Relaxed structures: amorphous Ge24Ga15Se52.5S8.5

A learned potential made each cell by melting and quenching, and set its density. DFT then relaxed only the atoms.

A cell of the glass (Ga12Ge19S7Se42), relaxed in r2SCAN-D3:
80
Lattice="13.0111 0 0 0 13.0111 0 0 0 13.0111" pbc="T T T"
Se 0.937 9.111 0.208
Se 2.421 12.497 0.838
Ge 5.498 8.337 0.918
Ge 7.304 5.611 1.049
Se 9.631 4.947 1.236
Se 11.719 11.799 1.347
Se 3.428 6.845 1.447
Se 12.68 2.493 1.47
Ga 4.817 12 1.454
Ge 5.489 2.312 1.781
Ge 2.167 10.287 1.781
Ge 9.619 12.696 1.947
Se 3.207 3.131 1.958
Se 10.383 8.425 2.139
Ga 12.779 8.395 2.213
Ga 1.554 1.324 2.338
S 8.099 11.185 2.41
S 4.304 9.969 2.474
Se 7.012 7.528 2.619
Se 12.941 6.058 2.759
Se 5.725 0.427 3.066
Se 6.603 3.986 3.052
Ge 10.374 6.102 3.235
Se 9.773 1.511 3.517
Ga 12.663 11.832 3.51
S 0.965 9.836 3.661
Ga 9.312 9.88 3.742
Se 3.522 6.431 3.816
Ga 4.317 4.21 3.927
Se 1.088 0.419 4.44
Se 12.624 3.752 5.032
Se 10.962 11.123 5.087
Ge 0.74 5.891 5.155
Ge 9.844 0.232 5.476
Se 7.994 8.837 5.516
Se 3.982 2.859 5.827
Se 8.845 4.919 5.785
Se 4.012 11.667 6.028
Se 7.66 12.591 6.134
Se 11.579 7.645 6.209
Ge 5.16 9.439 6.187
Se 5.144 6.336 7.145
Ga 12.376 2.814 7.153
Se 7.73 3.359 7.208
Ge 8.161 10.524 7.189
Ge 5.42 3.991 7.322
Se 2.39 8.387 7.31
Se 10.624 1.191 7.454
Ge 10.112 6.107 7.463
Se 0.169 11.132 7.562
Ge 0.043 8.801 7.759
Ga 2.538 10.906 7.802
Se 1.305 1.515 7.969
S 10.055 10.635 8.355
Ge 5.249 12.513 8.384
S 1.737 5.129 8.522
Se 6.224 10.055 8.487
Se 11.234 4.413 8.829
Ga 3.445 6.675 8.801
Se 8.624 7.038 9.027
Ga 2.594 3.068 9.256
S 4.827 3.191 9.322
Ga 9.873 8.851 9.846
Se 3.358 11.722 9.836
Se 7.82 0.303 9.91
Ga 12.974 5.748 9.877
Se 12.46 8.158 9.981
Ge 0.607 0.371 10.206
Ge 9.956 12.066 10.69
Se 11.709 2.026 10.788
Se 3.839 7.356 11.03
Se 2.271 2.023 11.476
Se 9.261 9.928 11.796
Ge 7.145 0.38 12.132
Se 0.442 5.385 12.195
Ge 0.204 2.982 12.267
Ge 3.322 5.336 12.292
Se 5.966 2.419 12.501
Se 5.944 11.429 12.486
S 9.218 0.667 12.99

A cell of the glass (Ga12Ge19S7Se42), relaxed in r2SCAN-D3:
80
Lattice="13.0111 0 0 0 13.0111 0 0 0 13.0111" pbc="T T T"
Se 3.279 0.282 0.169
Se 6.954 1.828 0.162
S 3.215 7.353 0.313
S 10.223 6.182 0.417
Ga 1.007 7.353 0.526
Ga 4.601 11.525 1.021
Ge 11.3 12.67 1.228
Se 11.634 1.987 1.471
Se 8.091 8.755 1.535
Se 0.394 11.484 1.487
Ge 4.086 7.958 2.302
Ge 6.317 1.449 2.401
Se 12.922 8.063 2.536
S 6.23 12.201 2.537
Ga 11.19 6.201 2.62
Se 9.842 11.513 2.644
Se 3.35 10.232 2.721
Se 4.606 3.022 2.89
Ge 6.468 7.7 3.024
Ge 7.714 5.469 3.339
Se 12.661 4.521 3.414
Se 8.268 2.073 3.642
Se 2.162 0.387 3.783
Ga 0.914 6.403 3.985
Se 3.299 6.469 4.043
Se 9.567 6.912 4.131
Ga 9.466 12.981 4.482
Ge 5.016 11.139 4.551
Ge 3.49 2.054 4.789
Se 6.412 9.142 4.873
Se 11.432 1.32 4.958
Se 12.457 10.788 5.033
Ga 0.467 12.972 5.432
S 2.111 3.671 5.559
S 6.882 5.076 5.576
Ga 7.062 2.78 5.689
Se 7.911 12.328 6.11
Se 5.155 1.457 6.329
Se 0.309 7.043 6.392
Ge 0.599 9.419 6.482
Se 2.996 9.51 6.454
Ge 9.002 5.27 6.917
Ge 2.893 6.932 6.914
Ga 10.78 1.761 7.295
Ge 1.163 2.772 7.401
Se 1.496 0.47 7.547
Se 8.58 2.805 7.588
Se 9.668 9.206 7.647
S 12.151 3.525 7.731
Ga 9.105 11.56 8.014
Se 10.955 12.891 8.69
Se 5.895 8.839 8.784
Se 0.136 10.091 8.766
Ga 2.622 9.848 8.9
Se 2.252 4.287 8.969
Se 7.935 5.884 9.141
Ge 8.184 8.207 9.126
Se 3.682 11.838 9.536
Se 11.491 6.461 9.665
Se 5.245 1.748 9.838
Ge 4.791 4.165 9.825
Se 2.677 7.588 9.752
Ga 0.304 7.944 9.977
Ge 5.717 10.805 10.042
Se 7.668 12.081 10.01
Se 10.183 3.275 11.033
Se 0.697 1.45 11.115
Ga 1.685 3.584 11.215
Se 9.02 8.826 11.315
Ge 11.312 5.254 11.679
Ge 4.822 1.738 12.141
Ge 11.597 1.715 12.119
S 10.714 12.659 12.072
Se 12.71 8.901 12.154
Se 3.873 3.962 12.296
Se 5.502 9.946 12.358
Se 1.081 10.885 12.378
Ge 7.913 10.691 12.71
Se 0.397 4.967 12.785
Ge 7.99 7.038 12.755

A cell of the glass (Ga12Ge19S7Se42), relaxed in r2SCAN-D3:
80
Lattice="13.0111 0 0 0 13.0111 0 0 0 13.0111" pbc="T T T"
Se 3.492 2.728 0.004
S 12.768 1.554 0.251
Se 9.476 1.072 0.594
Se 4.119 6.506 0.642
Ge 4.203 0.473 0.706
Ge 7.732 12.411 0.824
Ga 1.216 3.107 0.983
Se 0.643 5.404 1.026
Se 5.095 9.905 1.016
Ga 6.515 6.661 1.191
Se 11.092 8.797 1.678
Ge 4.373 4.291 1.799
Se 6.122 0.792 1.938
Ga 0.078 10.11 1.911
Se 6.879 4.358 1.967
Se 2.5 12.666 2.117
Se 10.551 3.673 2.653
Ge 3.574 10.615 2.743
Se 1.905 8.955 2.943
Se 7.308 7.92 2.964
Se 8.186 11.442 2.983
Ga 12.684 4.624 3.054
Ge 10.297 10.399 3.231
Se 12.139 11.921 3.181
S 1.096 2.718 3.299
Ge 3.031 3.81 4.041
Ga 7.197 5.835 4.08
S 4.773 10.85 4.553
Se 4.199 1.799 4.701
Se 7.996 2.047 4.723
Ge 9.715 3.693 4.838
Se 12.826 6.321 4.827
Ge 4.665 8.517 4.892
S 10.075 9.358 5.234
Ge 2.529 6.1 5.38
S 5.532 5.148 5.541
Se 9.107 5.811 5.504
Ge 6.003 2.971 5.676
Ge 12.893 10.898 6.308
Se 1.613 12.644 6.338
Se 11.379 2.903 6.385
Ga 8.355 9.82 6.613
Ge 12.677 4.855 6.694
Se 6.562 8.166 6.748
Se 2.939 8.552 6.773
Se 7.312 11.954 6.798
Se 1.886 4.477 7.226
Se 11.033 12.512 7.294
Ge 0.184 0.979 7.66
Se 5.931 2.123 7.936
Ga 4.831 9.297 8.005
Se 5.506 11.565 8.28
Se 11.339 6.137 8.378
Se 0.541 9.925 8.698
Se 9.369 9.332 8.93
S 8.22 5.162 8.978
Ge 6.368 3.925 9.308
Ga 11.696 8.54 9.259
Ga 10.075 11.631 9.328
Se 4.395 5.074 9.74
Se 10.776 2.136 9.857
Se 1.307 0.446 10.081
S 8.046 12.815 10.136
Se 3.925 8.686 10.374
Se 0.839 4.087 10.567
Ge 12.009 5.582 10.684
Ga 0.249 11.331 10.681
Ge 12.82 1.995 11.124
Ge 8.433 5.056 11.189
Ge 9.137 1.34 11.347
Ga 4.982 6.742 11.317
Se 12.333 7.741 11.423
Se 7.12 3.027 11.505
Se 11.072 11.543 11.46
Se 4.639 12.51 11.499
Ge 6.919 11.252 11.619
Se 7.366 7.112 11.915
Ga 3.648 10.303 12.199
Se 10.422 4.799 12.35
Se 1.283 10.236 12.571

A cell of the glass (Ga12Ge20S7Se43), relaxed in r2SCAN-D3:
82
Lattice="13.1186 0 0 0 13.1186 0 0 0 13.1186" pbc="T T T"
Se 6.879 1.025 0.054
Ge 3.037 13.085 0.235
Se 11.393 4.934 0.519
Se 4.711 5.322 0.522
Ge 6.125 7.477 0.452
Ge 12.359 9.394 0.661
S 12.532 11.632 0.665
S 1.544 1.507 0.953
Ge 9.095 5.677 0.971
Ge 8.386 12.719 1.15
Ge 13.099 6.377 1.343
Se 7.24 10.444 1.342
Ge 9.251 9.167 1.733
S 4.207 12.239 1.9
Ge 10.795 12.399 1.867
Ga 5.671 0.795 2.11
Se 8.248 3.868 2.231
Se 3.259 8.858 2.226
Ga 3.609 6.478 2.394
Ga 5.999 4.652 2.5
Ga 2.437 2.553 2.717
Se 12.592 8.237 2.74
Se 1.516 5.143 2.764
Se 8.833 7.163 2.798
Se 11.403 1.237 2.902
Se 4.783 2.639 3.324
Se 7.661 0.257 3.481
Se 10.164 10.591 3.498
Se 0.926 11.729 3.645
Ga 7.646 11.013 3.781
Se 5.191 6.192 4.102
Ge 12.729 0.309 4.884
Se 1.526 2.129 4.918
Se 6.57 9.634 5.335
Se 3.161 9.146 5.631
Ge 1.478 10.735 5.665
Se 9.47 7.394 6.005
S 8.386 2.327 6.132
Ge 12.353 7.011 6.215
Se 12.51 9.675 6.283
Se 11.859 3.789 6.38
Se 5.242 0.374 6.579
Ga 2.922 0.951 6.619
Ge 8.452 9.422 6.77
S 1.533 5.768 6.955
Se 5.416 4.311 7.09
Se 9.45 11.507 7.069
Ge 6.517 2.26 7.323
Se 1.633 12.25 7.474
Ga 9.803 3.31 7.59
Se 4.971 7.342 7.744
Ge 0.522 4.026 7.947
Ge 4.05 9.818 7.885
Se 2.52 2.689 8.373
Ga 9.721 6.943 8.36
Ga 2.794 6.766 8.601
S 11.992 7.137 8.614
Ga 12.868 9.289 8.619
Se 10.557 1.19 8.679
Se 8.225 8.755 9.119
Se 8.995 4.871 9.201
Ge 5.969 5.371 9.211
Se 2.038 8.946 9.329
Ga 9.704 10.808 9.378
Se 6.817 2.184 9.72
Se 12.697 4.325 10.16
Se 11.868 10.61 10.256
Ge 8.825 1.062 10.357
Se 3.321 5.515 10.539
Ga 11.848 2.016 10.603
Se 0.469 0.444 10.793
Ge 2.14 2.092 10.819
Se 8.279 11.955 10.919
Se 4.173 0.98 11.517
Se 4.852 8.615 11.701
Ge 1.564 4.35 11.769
Se 10.013 2.132 12.126
Se 7.944 6.403 12.177
Se 2.051 11.171 12.238
Se 0.71 7.852 12.534
S 10.317 9.031 12.93
Ge 3.085 9.198 13.063

A cell of the glass (Ga12Ge19S7Se42), relaxed in r2SCAN-D3:
80
Lattice="13.0111 0 0 0 13.0111 0 0 0 13.0111" pbc="T T T"
Se 12.442 3.292 0.162
Ga 7.435 6.558 0.263
Ga 1.218 4.897 0.615
Se 9.418 0.937 0.692
Se 5.548 1.256 0.8
Se 0.141 12.414 0.906
Se 3.151 10.391 1.103
Ge 3.954 2.983 1.3
Ga 4.969 11.904 1.272
Se 9.448 6.963 1.369
S 5.503 6.649 1.726
Ga 0.015 1.631 1.83
Se 12.658 8.47 2.348
S 7.242 9.627 2.484
Se 2.406 1.755 2.729
Se 7.75 3.774 2.677
Ge 5.433 4.471 2.782
Se 1.789 5.611 2.782
Ga 9.986 0.411 2.92
Ga 12.648 10.834 2.86
Ge 8.956 5.799 3.329
S 11.531 2.056 3.517
Ge 6.122 7.982 3.508
Ge 3.218 10.302 3.468
Se 10.529 11.321 3.728
Se 4.828 12.104 3.748
Ge 7.048 11.179 4.121
Se 7.807 0.468 4.21
Ga 2.272 3.763 4.189
Se 11.052 5.399 4.346
Ge 12.09 7.597 4.472
Se 1.364 11.223 4.535
Se 4.059 8.357 4.563
Se 4.545 4.31 4.949
Se 7.574 6.851 4.974
Ge 12.779 1.009 5.405
S 0.863 3.162 5.856
Se 0.922 7.114 5.936
Se 10.989 9.082 5.991
Se 7.328 10.315 6.219
Ge 7.923 12.699 6.83
Se 10.939 1.535 7.031
Se 5.387 0.306 7.082
Ge 12.862 8.705 7.358
Ge 2.208 4.2 7.696
Se 3.519 10.084 7.703
Se 1.033 12.803 8.032
Ge 5.612 2.646 8.092
S 5.771 7.3 8.161
Ge 1.309 10.491 8.475
Se 10.594 10.958 8.612
Ge 11.742 12.996 8.584
Ge 4.847 11.706 8.811
S 2.386 6.96 8.95
Se 3.339 2.478 8.981
Se 9.082 4.82 9.142
Se 11.803 7.586 9.311
S 6.799 10.765 9.316
Se 0.151 4.125 9.451
Ga 7.324 6.297 9.522
Ge 4.39 7.218 9.889
Se 7.231 1.658 9.979
Ge 0.66 6.332 10.276
Se 5.514 4.987 10.468
Ga 11.708 9.887 10.503
Se 11.338 1.009 10.723
Se 3.868 12.591 10.745
Se 1.01 10.316 10.791
Ge 8.822 3.352 11.116
Ge 0.676 2.186 11.191
Se 7.98 7.904 11.305
Ga 6.326 9.714 11.268
Ga 5.985 0.346 11.515
Se 4.234 8.661 11.689
Se 3.046 3.868 12.388
Se 6.734 4.368 12.45
Se 10.428 10.19 12.443
Se 0.702 6.946 12.493
Ga 10.985 12.468 12.709
Se 6.927 11.486 12.857

A cell of the glass (Ga12Ge19S6Se41), relaxed in r2SCAN-D3:
78
Lattice="12.8981 0 0 0 12.8981 0 0 0 12.8981" pbc="T T T"
Ga 0.52 8.136 0.008
Ge 11.723 4.798 0.392
Se 6.589 6.174 0.546
Ga 1.092 11.491 0.576
Se 6.727 2.404 0.798
Ge 6.588 12.764 0.808
Se 12.483 0.513 0.934
S 0.727 4.078 1.498
Se 9.034 12.52 1.558
Se 9.193 8.901 1.752
Se 10.01 5.119 2.014
Ge 3.447 8.744 1.987
Ge 9.008 2.249 2.055
Ge 7.006 7.768 2.189
Se 5.639 9.686 2.225
Ga 3.417 12.828 2.358
Se 0.065 7.835 2.482
Ge 0.3 2.052 2.67
Se 2.076 10.77 2.771
Ge 10.653 7.254 2.858
Ga 1.295 5.803 3.089
Ge 5.84 2.515 3.18
Se 5.619 12.806 3.23
Se 2.559 1.912 3.386
Se 3.465 6.794 3.358
Ge 9.152 10.899 3.359
S 11.273 2.136 3.824
Se 7.039 6.497 4.139
Se 11.388 11.006 4.053
Se 8.063 2.516 4.231
Se 0.858 4.611 5.11
Se 10.591 7.213 5.234
Se 8.19 10.269 5.673
Ge 3.534 4.568 5.854
Ga 6.948 8.135 5.882
Ga 10.627 9.686 5.899
Ge 11.405 1.472 6.045
Se 1.207 8.55 5.977
Ga 12.833 6.517 6.198
Se 0.412 0.125 6.389
Ge 3.286 0.128 6.722
Se 9.466 0.406 6.833
Se 4.908 9.18 6.785
Se 6.736 3.911 7.097
S 3.264 2.485 7.237
Se 6.007 0.041 7.302
Se 11.415 3.293 7.495
Ga 2.938 7.835 7.549
Se 8.352 7.222 7.609
S 3.286 5.65 7.835
Ga 5.366 2.22 8.071
Se 11.316 10.334 8.082
Ga 0.055 8.608 8.328
Se 11.992 6.43 8.355
Ge 0.615 1.577 8.473
Ge 7.077 5.581 8.664
Ge 9.846 1.706 8.946
Ge 6.104 9.213 9.019
Ge 8.615 10.019 9.008
Se 2.329 12.483 9.125
Se 2.063 8.864 9.529
Ga 6.246 12.406 9.694
S 11.846 0.464 9.941
Se 5.471 6.926 9.988
Se 8.534 12.225 10.289
Se 5.376 1.757 10.527
Se 8.357 4.839 10.483
Se 4.927 10.6 10.522
Ge 3.098 1.014 10.835
Se 1.783 2.878 11.298
Se 8.789 8.877 11.262
Ge 7.523 6.913 11.375
Ga 12.553 1.779 11.631
Se 12.382 6.365 11.721
S 10.855 3.19 12.076
Se 12.423 10.204 12.335
Se 2.91 8.293 12.676
Se 3.289 12.372 12.79
